Relaxed crystal structures

LiNi2O4 (I41/amd), relaxed in r2SCAN+U:
{"group": "I4_1/amd", "origin": 2, "cell": {"a": 5.744, "c": 7.836}, "sites": [["Li", "4a", 0, 0.75, 0.125], ["Ni", "8d", 0, 0, 0.5], ["O", "16h", 0, 0.0264, 0.2637]]}

NiPt3O6 (Pbam), relaxed in r2SCAN+U:
{"group": "Pbam", "cell": {"a": 7.109, "b": 9.906, "c": 3.164}, "sites": [["Pt", "2a", 0, 0, 0], ["Ni", "2c", 0, 0.5, 0], ["Pt", "4h", 0.2656, 0.2415, 0.5], ["O", "4g", 0.2271, 0.1155, 0], ["O", "4g", 0.807, 0.1394, 0], ["O", "4h", 0.0179, 0.3538, 0.5]]}

NiPd3O6 (Pbam), relaxed in r2SCAN+U:
{"group": "Pbam", "cell": {"a": 7.105, "b": 9.882, "c": 3.102}, "sites": [["Pd", "2a", 0, 0, 0], ["Ni", "2c", 0, 0.5, 0], ["Pd", "4h", 0.2705, 0.2388, 0.5], ["O", "4g", 0.2292, 0.1114, 0], ["O", "4g", 0.8149, 0.142, 0], ["O", "4h", 0.0222, 0.3536, 0.5]]}

CaNi2PdO6 (Cmmm), relaxed in r2SCAN+U:
{"group": "Cmmm", "cell": {"a": 6.926, "b": 10.024, "c": 3.009}, "sites": [["Pd", "2a", 0, 0, 0], ["Ca", "2b", 0.5, 0, 0], ["Ni", "4f", 0.25, 0.25, 0.5], ["O", "8p", 0.2049, 0.1326, 0], ["O", "4j", 0, 0.3234, 0.5]]}

MgNiPd2O6 (Cmmm), relaxed in r2SCAN+U:
{"group": "Cmmm", "cell": {"a": 6.903, "b": 9.692, "c": 3.104}, "sites": [["Mg", "2a", 0, 0, 0], ["Ni", "2b", 0.5, 0, 0], ["Pd", "4f", 0.25, 0.25, 0.5], ["O", "4j", 0, 0.1457, 0.5], ["O", "8p", 0.1975, 0.3757, 0]]}

NiPdO3 (R3c), relaxed in r2SCAN+U:
{"group": "R3c", "cell": {"a": 5.093, "c": 13.68}, "sites": [["Ni", "6a", 0, 0, 0.287], ["Pd", "6a", 0, 0, -0.0132], ["O", "18b", 0.0316, 0.3638, 0.0555]]}

NiPdO3 (P21/c), relaxed in r2SCAN+U:
{"group": "P2_1/n", "cell": {"a": 5.143, "b": 5.283, "c": 7.302, "beta": 89.9}, "sites": [["Pd", "4e", 0.7497, 0.0405, 0.1021], ["Ni", "4e", 0.7475, 0.4777, 0.8879], ["O", "4e", 0.6035, 0.1172, 0.8518], ["O", "4e", 0.6107, 0.3961, 0.157], ["O", "4e", 0.0525, 0.2458, 0.0041]]}

NiPd3O6 (R3), relaxed in r2SCAN+U:
{"group": "R3", "cell": {"a": 5.171, "c": 14.104}, "sites": [["Ni", "3a", 0, 0, 0.357], ["Pd", "3a", 0, 0, 0.6462], ["Pd", "3a", 0, 0, 0.1572], ["Pd", "3a", 0, 0, 0.8435], ["O", "9b", 0.3098, 0.0192, 0.2483], ["O", "9b", 0.6914, 0.9997, 0.7532]]}

NiPd3O6 (Pmc21), relaxed in r2SCAN+U:
{"group": "Pmc2_1", "cell": {"a": 3.023, "b": 7.281, "c": 9.993}, "sites": [["Ni", "2a", 0, 0.0349, 0], ["Pd", "2a", 0, 0.4742, 0.4675], ["Pd", "2b", 0.5, 0.227, 0.7342], ["Pd", "2b", 0.5, 0.2667, 0.2233], ["O", "2a", 0, 0.2398, 0.3595], ["O", "2a", 0, 0.2931, 0.0874], ["O", "2b", 0.5, 0.0061, 0.625], ["O", "2b", 0.5, 0.0757, 0.8893], ["O", "2b", 0.5, 0.4005, 0.5825], ["O", "2b", 0.5, 0.4581, 0.8424]]}
